Relaxed surfaces of Zn2GeO4 (R-3)

Miller indices refer to the conventional cell with roughly a = 14.3 Å, c = 9.5 Å. A slab's termination, or an adsorbate's site, needn't be the most stable one. Unless it was free, the lattice is the bulk crystal's, which may come from another functional.

A (11-20) slab (12 Ge, 48 O and 24 Zn atoms), relaxed in r2SCAN:
84
Lattice="8.8169 0 0 3.4232 8.8785 0 0 0 28.3458" pbc="T T F"
O 7.658 0.985 5.833
O 2.294 1.881 5.957
O 3.387 4.563 6.044
Zn 0.65 1.185 6.162
Ge 2.66 3.26 6.911
Zn 3.703 5.921 7.213
Ge 7.214 1.339 7.479
O 6.882 3.058 7.81
O 10.17 3.914 7.969
O 5.857 0.389 8.098
O 8.017 6.177 8.145
O 8.824 1.063 8.161
Zn 8.317 4.25 8.152
Zn 9.479 7.38 8.233
O 3.718 2.766 8.292
O 5.244 5.681 8.336
O 11.35 6.879 8.334
O 6.133 8.413 8.382
Zn 3.996 0.893 8.675
Zn 5.313 3.757 8.705
Ge 6.489 6.805 8.851
Zn 1.79 3.549 9.837
Zn 0.503 0.653 9.93
Ge 2.723 6.635 10.083
O 8.613 4.123 10.415
O 9.883 7.188 10.474
O 4.439 0.824 10.642
O 5.801 3.645 10.597
O 2.941 4.972 10.579
O 6.759 6.618 10.59
O 1.852 1.844 10.711
O 3.904 7.731 10.726
O 7.608 1.391 10.758
Ge 7.365 3.069 11.142
Zn 6.17 0.161 11.152
Zn 8.489 5.975 11.173
Ge 3.181 1.323 11.744
Zn 4.389 4.255 11.766
Zn 5.435 7.242 11.869
O 3.679 2.704 12.728
O 6.066 8.861 12.733
O 7.352 3.179 12.902
O 4.879 5.702 12.942
O 6.166 0.021 13.111
O 8.556 6.177 13.115
Zn 6.796 1.64 13.976
Zn 7.845 4.627 14.076
Ge 9.052 7.558 14.1
Zn 3.743 2.906 14.67
Ge 4.868 5.811 14.701
Zn 6.063 8.72 14.692
O 8.328 1.15 15.118
O 10.381 7.038 15.134
O 4.624 7.49 15.087
O 6.432 5.235 15.245
O 7.793 8.056 15.202
O 5.472 2.262 15.255
O 9.291 3.909 15.264
O 2.35 1.693 15.372
O 3.619 4.758 15.428
Ge 9.508 2.247 15.761
Zn 11.729 8.23 15.915
Zn 10.444 5.331 16.007
Ge 5.742 2.075 16.994
Zn 6.92 5.123 17.136
Zn 8.236 7.987 17.168
O 6.098 0.467 17.462
O 0.88 2.002 17.509
O 6.986 3.199 17.511
Zn 2.753 1.501 17.608
O 8.515 6.114 17.552
O 4.215 2.703 17.7
Zn 3.916 4.631 17.692
O 3.408 7.818 17.684
O 6.375 8.492 17.746
O 2.063 4.965 17.875
O 5.351 5.823 18.031
Ge 5.019 7.541 18.365
Zn 8.527 2.958 18.631
Ge 9.573 5.618 18.933
Zn 11.584 7.69 19.686
O 8.846 4.316 19.8
O 9.94 6.996 19.888
O 4.576 7.89 20.012

A (11-20) slab with H2O added as an adsorbate (12 Ge, 2 H, 49 O and 24 Zn atoms), relaxed in r2SCAN with the first 24 atoms held:
87
Lattice="8.8169 0 0 3.4232 8.8785 0 0 0 28.3458" pbc="T T F"
O 7.658 0.985 5.833
O 2.294 1.881 5.957
O 3.387 4.563 6.044
Zn 0.65 1.185 6.162
Ge 2.66 3.26 6.911
Zn 3.703 5.921 7.213
Ge 7.214 1.339 7.479
O 6.882 3.058 7.81
O 10.17 3.914 7.969
O 5.857 0.389 8.098
O 8.017 6.177 8.145
O 8.824 1.063 8.161
Zn 8.317 4.25 8.152
Zn 9.479 7.38 8.233
O 3.718 2.766 8.292
O 5.244 5.681 8.336
O 11.35 6.879 8.334
O 6.133 8.413 8.382
Zn 3.996 0.893 8.675
Zn 5.313 3.757 8.705
Ge 6.489 6.805 8.851
Zn 1.79 3.549 9.837
Zn 0.503 0.653 9.93
Ge 2.723 6.635 10.083
O 8.613 4.128 10.418
O 9.882 7.19 10.471
O 4.443 0.828 10.641
O 5.802 3.639 10.594
O 2.94 4.972 10.579
O 6.759 6.625 10.59
O 1.853 1.841 10.705
O 3.904 7.73 10.73
O 7.613 1.392 10.757
Zn 6.172 0.164 11.148
Ge 7.367 3.07 11.142
Zn 8.486 5.983 11.177
Ge 3.182 1.325 11.74
Zn 4.391 4.251 11.761
Zn 5.438 7.247 11.878
O 3.667 2.708 12.725
O 6.079 8.867 12.74
O 7.356 3.178 12.901
O 4.917 5.684 12.928
O 6.193 0.026 13.108
O 8.562 6.195 13.121
Zn 6.828 1.641 13.977
Zn 7.892 4.62 14.07
Ge 9.085 7.567 14.103
Zn 3.67 2.914 14.663
Ge 4.916 5.776 14.688
Zn 6.1 8.756 14.702
O 4.697 7.468 15.039
O 10.42 7.043 15.123
O 8.3 1.169 15.197
O 5.402 2.161 15.229
O 9.322 3.903 15.244
O 6.465 5.182 15.244
O 7.837 8.086 15.218
O 2.322 1.691 15.42
O 3.648 4.754 15.414
Zn 11.843 8.185 15.841
Ge 9.48 2.272 15.862
Zn 10.409 5.347 16.034
Ge 5.704 2.182 16.942
Zn 6.994 5.071 17.148
Zn 8.15 7.896 17.169
O 7.045 3.153 17.435
O 5.981 0.514 17.535
O 8.601 6.066 17.461
O 0.887 2.085 17.592
O 3.465 7.875 17.65
Zn 2.72 1.524 17.652
O 4.214 2.729 17.719
Zn 3.942 4.682 17.695
O 6.397 8.51 17.796
O 2.102 4.92 17.857
O 5.411 5.829 17.983
H 6.491 0.602 18.415
Ge 5.033 7.525 18.401
Zn 8.358 2.652 18.924
Ge 9.608 5.552 18.913
O 7.445 1.048 19.599
Zn 11.544 7.982 19.644
O 8.792 4.28 19.717
O 9.974 6.983 19.772
O 4.592 7.812 20.037
H 6.922 1.221 20.39

A (11-20) slab with H2O added as an adsorbate (12 Ge, 2 H, 49 O and 24 Zn atoms), relaxed in r2SCAN with the first 24 atoms held:
87
Lattice="8.8169 0 0 3.4232 8.8785 0 0 0 28.3458" pbc="T T F"
O 7.658 0.985 5.833
O 2.294 1.881 5.957
O 3.387 4.563 6.044
Zn 0.65 1.185 6.162
Ge 2.66 3.26 6.911
Zn 3.703 5.921 7.213
Ge 7.214 1.339 7.479
O 6.882 3.058 7.81
O 10.17 3.914 7.969
O 5.857 0.389 8.098
O 8.017 6.177 8.145
O 8.824 1.063 8.161
Zn 8.317 4.25 8.152
Zn 9.479 7.38 8.233
O 3.718 2.766 8.292
O 5.244 5.681 8.336
O 11.35 6.879 8.334
O 6.133 8.413 8.382
Zn 3.996 0.893 8.675
Zn 5.313 3.757 8.705
Ge 6.489 6.805 8.851
Zn 1.79 3.549 9.837
Zn 0.503 0.653 9.93
Ge 2.723 6.635 10.083
O 8.609 4.124 10.415
O 9.882 7.192 10.469
O 4.437 0.816 10.641
O 5.795 3.64 10.594
O 2.939 4.972 10.585
O 6.757 6.616 10.589
O 1.853 1.845 10.711
O 3.904 7.729 10.729
O 7.612 1.395 10.753
Zn 6.173 0.169 11.143
Ge 7.36 3.071 11.142
Zn 8.489 5.978 11.166
Ge 3.18 1.319 11.744
Zn 4.385 4.244 11.771
Zn 5.435 7.23 11.873
O 3.692 2.687 12.738
O 6.054 8.858 12.729
O 7.336 3.183 12.901
O 4.908 5.681 12.945
O 6.199 0.036 13.103
O 8.562 6.192 13.106
Zn 6.81 1.654 13.997
Zn 7.86 4.634 14.065
Ge 9.072 7.572 14.079
Zn 3.74 2.875 14.685
Ge 4.9 5.757 14.707
Zn 6.063 8.738 14.685
O 10.404 7.051 15.111
O 4.676 7.445 15.086
O 8.324 1.179 15.172
O 9.315 3.914 15.203
O 7.804 8.076 15.168
O 5.459 2.18 15.301
O 6.452 5.176 15.268
O 2.332 1.685 15.384
O 3.638 4.726 15.425
Ge 9.503 2.289 15.819
Zn 11.816 8.2 15.793
Zn 10.36 5.352 16.021
Ge 5.753 2.068 17.037
Zn 8.132 7.923 17.117
Zn 6.934 5.041 17.187
O 8.538 6.067 17.423
O 6.03 0.418 17.537
Zn 2.723 1.504 17.605
O 0.924 2.169 17.55
O 7.02 3.136 17.565
O 4.226 2.666 17.746
Zn 3.902 4.582 17.655
O 3.427 8.031 17.664
O 6.32 8.485 17.695
O 2.102 5.053 17.843
O 5.305 5.838 17.97
Ge 4.968 7.528 18.335
Zn 8.463 2.753 18.945
Ge 9.578 5.648 18.886
Zn 10.765 8.541 18.893
O 9.899 7.109 19.704
O 8.823 4.388 19.753
O 8.154 1.104 19.917
O 4.873 7.755 20.067
H 4.316 8.524 20.269
H 7.768 1.237 20.787

A (11-20) slab with NH3 added as an adsorbate (12 Ge, 3 H, 1 N, 48 O and 24 Zn atoms), relaxed in r2SCAN with the first 24 atoms held:
88
Lattice="8.8169 0 0 3.4232 8.8785 0 0 0 28.3458" pbc="T T F"
O 7.658 0.985 5.833
O 2.294 1.881 5.957
O 3.387 4.563 6.044
Zn 0.65 1.185 6.162
Ge 2.66 3.26 6.911
Zn 3.703 5.921 7.213
Ge 7.214 1.339 7.479
O 6.882 3.058 7.81
O 10.17 3.914 7.969
O 5.857 0.389 8.098
O 8.017 6.177 8.145
O 8.824 1.063 8.161
Zn 8.317 4.25 8.152
Zn 9.479 7.38 8.233
O 3.718 2.766 8.292
O 5.244 5.681 8.336
O 11.35 6.879 8.334
O 6.133 8.413 8.382
Zn 3.996 0.893 8.675
Zn 5.313 3.757 8.705
Ge 6.489 6.805 8.851
Zn 1.79 3.549 9.837
Zn 0.503 0.653 9.93
Ge 2.723 6.635 10.083
O 8.612 4.127 10.418
O 9.884 7.192 10.477
O 4.446 0.829 10.638
O 5.799 3.632 10.59
O 2.939 4.971 10.581
O 6.755 6.619 10.588
O 1.856 1.845 10.714
O 3.904 7.729 10.732
O 7.619 1.394 10.767
Ge 7.365 3.073 11.146
Zn 6.176 0.169 11.154
Zn 8.484 5.981 11.169
Ge 3.188 1.321 11.744
Zn 4.383 4.228 11.759
Zn 5.435 7.229 11.88
O 6.08 8.854 12.727
O 3.692 2.685 12.75
O 7.333 3.197 12.904
O 4.918 5.656 12.925
O 6.155 0.053 13.117
O 8.506 6.213 13.109
Zn 6.776 1.678 13.997
Zn 7.87 4.635 14.078
Ge 9.039 7.579 14.09
Zn 3.747 2.889 14.701
Ge 4.904 5.767 14.682
Zn 6.102 8.75 14.683
O 4.69 7.469 14.974
O 8.336 1.21 15.112
O 10.401 7.031 15.06
O 9.327 3.93 15.234
O 7.817 8.083 15.232
O 5.462 2.21 15.326
O 6.447 5.187 15.267
O 2.344 1.689 15.41
O 3.642 4.753 15.438
Zn 11.809 8.22 15.652
Ge 9.508 2.289 15.812
Zn 10.406 5.368 16.027
Ge 5.741 2.045 17.068
Zn 6.906 5.056 17.173
Zn 8.221 7.962 17.207
O 8.515 6.062 17.445
O 3.474 7.901 17.447
O 6.08 0.443 17.604
Zn 2.722 1.505 17.621
O 0.9 2.138 17.553
O 6.99 3.155 17.595
Zn 3.922 4.611 17.675
O 4.209 2.689 17.753
O 6.383 8.5 17.819
O 2.114 5.115 17.881
O 5.34 5.843 18.057
Ge 4.979 7.56 18.337
Zn 8.392 2.706 18.892
Ge 9.522 5.606 18.889
Zn 11.289 7.897 19.108
O 9.787 7.085 19.741
O 8.843 4.323 19.772
O 4.287 7.991 19.877
H 9.091 0.756 20.501
N 8.45 1.567 20.573
H 7.575 1.24 20.969
H 8.834 2.242 21.232

A (11-20) slab with NH3 added as an adsorbate (12 Ge, 3 H, 1 N, 48 O and 24 Zn atoms), relaxed in r2SCAN with the first 24 atoms held:
88
Lattice="8.8169 0 0 3.4232 8.8785 0 0 0 28.3458" pbc="T T F"
O 7.658 0.985 5.833
O 2.294 1.881 5.957
O 3.387 4.563 6.044
Zn 0.65 1.185 6.162
Ge 2.66 3.26 6.911
Zn 3.703 5.921 7.213
Ge 7.214 1.339 7.479
O 6.882 3.058 7.81
O 10.17 3.914 7.969
O 5.857 0.389 8.098
O 8.017 6.177 8.145
O 8.824 1.063 8.161
Zn 8.317 4.25 8.152
Zn 9.479 7.38 8.233
O 3.718 2.766 8.292
O 5.244 5.681 8.336
O 11.35 6.879 8.334
O 6.133 8.413 8.382
Zn 3.996 0.893 8.675
Zn 5.313 3.757 8.705
Ge 6.489 6.805 8.851
Zn 1.79 3.549 9.837
Zn 0.503 0.653 9.93
Ge 2.723 6.635 10.083
O 8.619 4.12 10.422
O 9.883 7.188 10.477
O 4.447 0.823 10.633
O 5.814 3.651 10.591
O 2.944 4.972 10.578
O 6.761 6.611 10.588
O 1.857 1.841 10.716
O 3.905 7.731 10.726
O 7.613 1.387 10.77
Ge 7.37 3.067 11.147
Zn 6.169 0.161 11.16
Zn 8.489 5.974 11.176
Ge 3.193 1.322 11.745
Zn 4.399 4.26 11.754
Zn 5.443 7.251 11.861
O 3.721 2.703 12.71
O 6.108 8.844 12.73
O 7.344 3.177 12.907
O 4.883 5.71 12.936
O 6.158 0.021 13.123
O 8.557 6.169 13.121
Zn 6.8 1.64 13.991
Zn 7.858 4.612 14.085
Ge 9.044 7.553 14.104
Zn 3.756 2.893 14.662
Ge 4.882 5.816 14.689
Zn 6.079 8.74 14.705
O 8.312 1.165 15.149
O 10.381 7.034 15.131
O 4.646 7.488 15.102
O 2.315 1.716 15.179
O 7.791 8.026 15.225
O 5.464 2.231 15.279
O 9.267 3.91 15.305
O 6.435 5.227 15.251
O 3.638 4.759 15.425
Ge 9.56 2.229 15.747
Zn 10.472 5.309 15.949
Zn 11.738 8.234 15.864
Ge 5.673 2.064 17.023
Zn 6.883 5.135 17.139
Zn 8.181 7.997 17.19
O 0.902 2.003 17.488
O 6.04 0.477 17.564
O 6.891 3.222 17.557
Zn 3.913 4.642 17.635
O 4.161 2.725 17.699
O 8.434 6.124 17.68
O 3.374 7.816 17.654
O 2.064 5.024 17.837
O 6.341 8.559 17.761
O 5.323 5.857 18.069
Zn 2.692 1.584 18.226
Ge 4.997 7.583 18.329
Zn 8.475 2.952 18.531
Ge 9.585 5.576 18.944
Zn 11.504 7.753 19.557
O 9.013 4.17 19.797
O 9.972 6.898 19.978
O 4.508 8.031 19.964
N 2.291 1.753 20.214
H 1.79 0.877 20.432
H 1.697 2.561 20.417
H 3.107 1.809 20.814

A (11-20) slab with NH3 added as an adsorbate (12 Ge, 3 H, 1 N, 48 O and 24 Zn atoms), relaxed in r2SCAN with the first 24 atoms held:
88
Lattice="8.8169 0 0 3.4232 8.8785 0 0 0 28.3458" pbc="T T F"
O 7.658 0.985 5.833
O 2.294 1.881 5.957
O 3.387 4.563 6.044
Zn 0.65 1.185 6.162
Ge 2.66 3.26 6.911
Zn 3.703 5.921 7.213
Ge 7.214 1.339 7.479
O 6.882 3.058 7.81
O 10.17 3.914 7.969
O 5.857 0.389 8.098
O 8.017 6.177 8.145
O 8.824 1.063 8.161
Zn 8.317 4.25 8.152
Zn 9.479 7.38 8.233
O 3.718 2.766 8.292
O 5.244 5.681 8.336
O 11.35 6.879 8.334
O 6.133 8.413 8.382
Zn 3.996 0.893 8.675
Zn 5.313 3.757 8.705
Ge 6.489 6.805 8.851
Zn 1.79 3.549 9.837
Zn 0.503 0.653 9.93
Ge 2.723 6.635 10.083
O 8.609 4.126 10.412
O 9.882 7.193 10.466
O 4.432 0.812 10.644
O 5.794 3.643 10.598
O 2.939 4.972 10.583
O 6.759 6.616 10.59
O 7.608 1.397 10.743
O 1.851 1.846 10.712
O 3.904 7.731 10.726
Zn 6.173 0.17 11.142
Ge 7.361 3.071 11.139
Zn 8.492 5.979 11.167
Ge 3.177 1.319 11.746
Zn 4.384 4.249 11.775
Zn 5.434 7.236 11.867
O 3.689 2.689 12.737
O 6.048 8.86 12.734
O 7.35 3.177 12.898
O 4.879 5.702 12.945
O 6.214 0.038 13.099
O 8.585 6.191 13.107
Zn 6.839 1.647 14
Zn 7.879 4.63 14.056
Ge 9.089 7.576 14.08
Zn 3.749 2.857 14.684
Ge 4.896 5.76 14.706
Zn 6.062 8.726 14.69
O 10.424 7.061 15.113
O 4.678 7.439 15.138
O 8.334 1.173 15.203
O 9.331 3.903 15.193
O 6.452 5.169 15.238
O 7.813 8.078 15.161
O 5.472 2.173 15.289
O 2.341 1.673 15.404
O 3.643 4.713 15.421
Ge 9.511 2.29 15.844
Zn 11.81 8.202 15.864
Zn 10.371 5.348 16.001
Ge 5.782 2.05 17.022
Zn 6.96 5.016 17.144
Zn 8.182 7.923 17.11
O 8.56 6.049 17.348
O 6.083 0.405 17.516
O 7.05 3.124 17.536
Zn 2.738 1.491 17.597
O 0.954 2.199 17.574
Zn 3.914 4.55 17.62
O 4.256 2.642 17.746
O 3.457 8.036 17.733
O 6.362 8.469 17.722
O 2.135 5.088 17.831
O 5.331 5.801 17.95
Ge 5.005 7.495 18.313
Ge 9.577 5.66 18.835
Zn 8.444 2.732 18.986
Zn 10.796 8.594 19
O 9.812 7.143 19.638
O 8.798 4.421 19.706
N 8.038 1.183 20.088
O 4.874 7.756 20.055
H 8.877 0.833 20.544
H 5.584 7.328 20.545
H 7.405 1.421 20.844
